Relaxed structures from a DFT study of the aqueous cleavage of the Si-O bond of Si(OH)2-O in the ring Si(OH)2O(SiH2O)2 (a cluster model of strained SiO2) by water; 3 further explicit waters

They can include metastable forms and fragments. Learned potentials proposed many of the starting structures.

The reactants' complex (14 H, 9 O and 3 Si atoms, singlet), relaxed in B3LYP-D4 in a continuum of water:
26
pbc="F F F"
O -1.203 -1.176 -0.559
Si 0.344 -1.164 -0.076
O 0.539 -0.937 1.516
O 1.005 -2.61 -0.457
Si 2.231 -3.084 -1.455
O 2.846 -1.704 -2.123
Si 2.454 -0.107 -1.986
O 1.192 -0.019 -0.921
O -2.48 1.199 -0.47
O -3.099 1.119 2.215
O -0.415 1.367 2.501
O -0.125 2.497 -0.04
H -1.724 -0.329 -0.561
H -3.016 1.501 -1.219
H 1.696 -3.952 -2.519
H 3.278 -3.757 -0.665
H 3.605 0.64 -1.446
H 2.026 0.412 -3.299
H 0.466 1.838 -0.448
H -3.037 1.122 1.231
H -3.421 0.234 2.446
H -1.405 1.285 2.532
H -0.134 1.67 3.377
H -0.126 2.255 0.913
H -1.69 1.8 -0.423
H 0.196 -0.1 1.935

The products' complex (14 H, 9 O and 3 Si atoms, singlet), relaxed in B3LYP-D4 in a continuum of water:
26
pbc="F F F"
O -2.091 0.58 -0.007
Si -1.584 -0.491 1.107
O -2.906 -0.758 2.032
O -1.084 -1.884 0.417
Si -0.713 -2.693 -0.955
O -0.091 -1.668 -2.069
Si 1.118 -0.675 -2.563
O 1.556 0.38 -1.379
O 0.163 2.83 1.881
O -0.355 0.087 2.019
O 2.053 -0.602 1.151
O -0.149 2.323 -0.744
H -1.442 1.236 -0.364
H -2.87 -1.451 2.708
H -1.938 -3.282 -1.529
H 0.284 -3.726 -0.609
H 2.319 -1.481 -2.859
H 0.617 0.053 -3.748
H 1.065 2.987 2.197
H -0.016 1.881 2.071
H 2.788 -0.135 1.577
H 0.572 -0.19 1.76
H -0.283 3.087 -1.325
H 1.999 -0.232 0.239
H 0.038 2.676 0.167
H 0.95 1.147 -1.174

An intermediate (14 H, 9 O and 3 Si atoms, singlet), relaxed in B3LYP-D4 in a continuum of water:
26
pbc="F F F"
O 1.22 -1.247 -0.853
Si -0.302 -0.74 -1.299
O -1.162 -1.517 -2.484
O 0.273 0.539 -2.268
Si 0.354 2.16 -2.194
O -0.579 2.647 -0.914
Si -1.44 1.728 0.152
O -1.136 0.153 -0.178
O 0.875 0.109 2.962
O 2.547 0.511 0.832
O -0.932 -2.367 -0.212
O -0.749 -1.98 2.37
H 1.271 -2.085 -0.37
H -1.145 -1.048 -3.331
H 1.742 2.614 -1.954
H -0.182 2.761 -3.434
H -2.882 1.999 -0.02
H -1.001 2.042 1.526
H 0.325 0.9 3.079
H 1.469 0.321 2.199
H 2.549 1.399 0.445
H 2.136 -0.07 0.152
H -1.843 -2.629 -0.416
H -0.884 -2.233 0.789
H -0.142 -1.222 2.585
H -0.38 -2.746 2.836

An intermediate (14 H, 9 O and 3 Si atoms, singlet), relaxed in B3LYP-D4 in a continuum of water:
26
pbc="F F F"
O 1.437 0.509 -0.523
Si 0.022 -0.399 -0.278
O 0.598 -0.889 1.307
O -0.644 0.215 -1.812
Si -1.162 -0.32 -3.244
O -0.933 -1.965 -3.299
Si -0.322 -2.923 -2.101
O -0.005 -1.997 -0.798
O 1.601 2.602 1.259
O 0.184 -0.013 3.765
O -1.296 0.329 0.535
O -0.612 1.973 2.393
H 1.45 0.922 -1.399
H 1.36 -1.481 1.257
H -2.608 -0.054 -3.434
H -0.396 0.287 -4.357
H -1.325 -3.951 -1.75
H 0.924 -3.558 -2.584
H 0.395 -0.432 2.876
H 1.597 3.426 0.747
H 1.631 1.872 0.587
H 1.037 0.106 4.21
H -1.907 0.743 -0.094
H -0.982 1.366 1.652
H 0.257 2.345 1.987
H -0.302 1.286 3.098

A reactant or product on its own (8 H, 6 O and 3 Si atoms, singlet), relaxed in B3LYP-D4 in a continuum of water:
17
pbc="F F F"
O -0.486 0.903 -2.116
Si 0.82 -0.077 -2.418
O 0.913 -1.27 -1.299
Si 0.971 -1.662 0.293
O 0.461 -0.395 1.194
Si -0.685 0.703 1.566
O -2.159 0.002 1.646
O -0.366 1.36 3.026
O -0.741 1.879 0.445
H -1.37 0.602 -2.383
H 1.991 0.812 -2.308
H 0.683 -0.715 -3.74
H 0.082 -2.821 0.507
H 2.367 -1.953 0.671
H -2.291 -0.754 2.238
H 0.499 1.769 3.181
H -0.688 1.617 -0.503
